Relaxed structures from a DFT study of the aqueous cleavage of the Ga-As bond of Ga(OH)2(H2O)-AsH2 (a cluster model of GaAs) by H2SO4; 3 further explicit waters, its parts already together

They can include metastable forms and fragments. Learned potentials proposed many of the starting structures.

The reactants' complex (1 As, 1 Ga, 14 H, 10 O and 1 S atoms, singlet), relaxed in B3LYP-D4 in a continuum of water:
27
pbc="F F F"
O -0.471 1.608 0.176
Ga -1.346 0.258 1.265
O -1.245 -1.287 0.101
O 0.217 -0.184 2.362
As -3.371 0.874 2.401
O 2.366 -0.49 -1.421
S 2.374 -1.372 -0.227
O 3.575 -2.211 -0.203
O 2.343 -0.5 1.011
O 1.143 -2.218 -0.214
O 0.158 0.776 -2.228
O -2.063 -0.784 -2.318
O 1.942 2.182 0.943
H 0.442 1.906 0.514
H -1.636 -1.151 -0.825
H 0.088 -0.886 3.021
H 0.42 1.453 -2.871
H -4.129 0.889 1.075
H -3.709 -0.592 2.661
H 2.265 1.248 0.896
H -0.303 1.33 -0.782
H -0.299 -1.642 -0.033
H 0.991 0.284 -1.98
H -1.267 -0.229 -2.498
H -1.997 -1.542 -2.919
H 2.428 2.663 0.255
H 1.084 -0.384 1.838

The products' complex (1 As, 1 Ga, 14 H, 10 O and 1 S atoms, singlet), relaxed in B3LYP-D4 in a continuum of water:
27
pbc="F F F"
O -2.03 -0.092 0.64
Ga -0.011 0.204 1.001
O 0.016 -0.57 2.651
O 1.948 0.688 1.117
As -2.235 -3.315 1.554
O 0.403 -0.767 -0.583
S -0.078 -0.549 -2.037
O 0.72 0.575 -2.585
O 0.171 -1.79 -2.75
O -1.506 -0.186 -1.976
O 0.389 3.047 -1.418
O -0.406 2.109 0.811
O 3.075 1.059 -1.209
H -2.104 -0.121 -0.35
H -0.811 -1.037 2.844
H 2.419 0.853 0.235
H 2.16 1.433 1.702
H -1.926 -3.836 2.949
H -1.085 -4.06 0.895
H -3.265 -4.393 1.252
H -1.355 2.316 0.867
H 0.501 2.212 -1.934
H 1.276 3.438 -1.369
H 2.329 0.833 -1.811
H -0.059 2.543 -0.06
H -2.296 -0.99 0.949
H 3.759 0.395 -1.384

An intermediate (1 As, 1 Ga, 14 H, 10 O and 1 S atoms, singlet), relaxed in B3LYP-D4 in a continuum of water:
27
pbc="F F F"
O -1.407 -0.084 0.843
Ga -0.167 1.353 0.402
O -1.887 -0.524 -2.659
O -0.148 1.141 -1.532
As -0.613 3.557 1.253
O 1.557 0.711 0.905
S 2.207 -0.687 1.048
O 1.633 -1.332 2.238
O 1.871 -1.454 -0.178
O 3.641 -0.459 1.167
O -0.801 -2.133 -0.618
O 1.984 0.007 -2.469
O -0.839 -0.812 3.283
H -1.25 -0.932 0.298
H -1.79 -0.582 -3.623
H 0.719 0.78 -1.923
H -0.797 -0.064 3.898
H -0.878 2.989 2.645
H -2.082 3.458 0.852
H -1.318 -0.344 1.817
H 0.171 -1.988 -0.566
H -2.836 -0.394 -2.502
H -1.082 -1.759 -1.478
H 2.783 0.555 -2.506
H 2.104 -0.588 -1.689
H -0.872 0.573 -1.928
H 0.097 -0.99 3.022

An intermediate (1 As, 1 Ga, 14 H, 10 O and 1 S atoms, singlet), relaxed in B3LYP-D4 in a continuum of water:
27
pbc="F F F"
O -1.512 0.987 -0.671
Ga -0.599 1.08 1.075
O -0.918 2.205 2.487
O -2.146 -0.082 1.729
As 1.193 2.527 -0.115
O 0.054 -2.097 -0.745
S 0.522 -1.59 -2.088
O 1.958 -1.239 -1.985
O 0.295 -2.614 -3.112
O -0.269 -0.357 -2.412
O -2.467 -2.181 0.218
O 0.567 -0.475 1.219
O 3.028 -0.314 0.348
H -0.998 0.429 -1.382
H -0.309 2.959 2.485
H -2.308 -0.921 1.182
H -2.083 -0.348 2.66
H 2.422 2.879 0.672
H 0.734 3.89 -0.552
H 1.795 2 -1.385
H 1.548 -0.313 1.041
H -3.14 -2.031 -0.464
H -1.6 -2.199 -0.262
H 2.725 -0.667 -0.527
H 0.327 -1.167 0.515
H -2.421 0.64 -0.647
H 3.601 -1.002 0.719

An intermediate (1 As, 1 Ga, 14 H, 10 O and 1 S atoms, singlet), relaxed in B3LYP-D4 in a continuum of water:
27
pbc="F F F"
O -0.304 2.158 -0.333
Ga -0.122 0.55 0.937
O -0.53 1.683 2.378
O -2.107 0.059 0.584
As 0.123 -1.665 2.259
O 0.425 -0.547 -0.647
S 0.292 -0.491 -2.163
O 1.653 -0.495 -2.727
O -0.466 -1.677 -2.594
O -0.428 0.757 -2.515
O -2.457 -2.157 -0.788
O 1.891 0.943 1.114
O 3.266 1.043 -1.129
H -0.426 1.802 -1.262
H -0.842 1.17 3.137
H -2.61 0.769 0.153
H -2.28 -0.781 0.052
H -0.689 -2.84 1.789
H -0.225 -1.659 3.722
H 1.494 -2.28 2.307
H 2.058 1.75 1.627
H -3.314 -2.203 -1.238
H -1.786 -2.068 -1.508
H 3.297 1.936 -1.504
H 2.42 1.018 0.259
H -1.073 2.716 -0.133
H 2.74 0.509 -1.774

A reactant or product on its own (1 Ga, 5 H, 7 O and 1 S atoms, singlet), relaxed in B3LYP-D4 in a continuum of water:
14
pbc="F F F"
O 0.59 2.01 -0.955
S -0.654 1.328 -1.367
O -1.102 1.698 -2.692
O -1.699 1.459 -0.333
O -0.299 -0.206 -1.425
Ga 0.336 -1.061 0.109
O 1.775 0.173 0.51
O -1.126 -0.544 1.281
O 0.91 -2.75 0.18
H -0.935 -0.397 2.225
H 1.535 1.046 0.073
H -1.524 0.294 0.895
H 2.004 0.34 1.443
H 0.19 -3.389 0.056
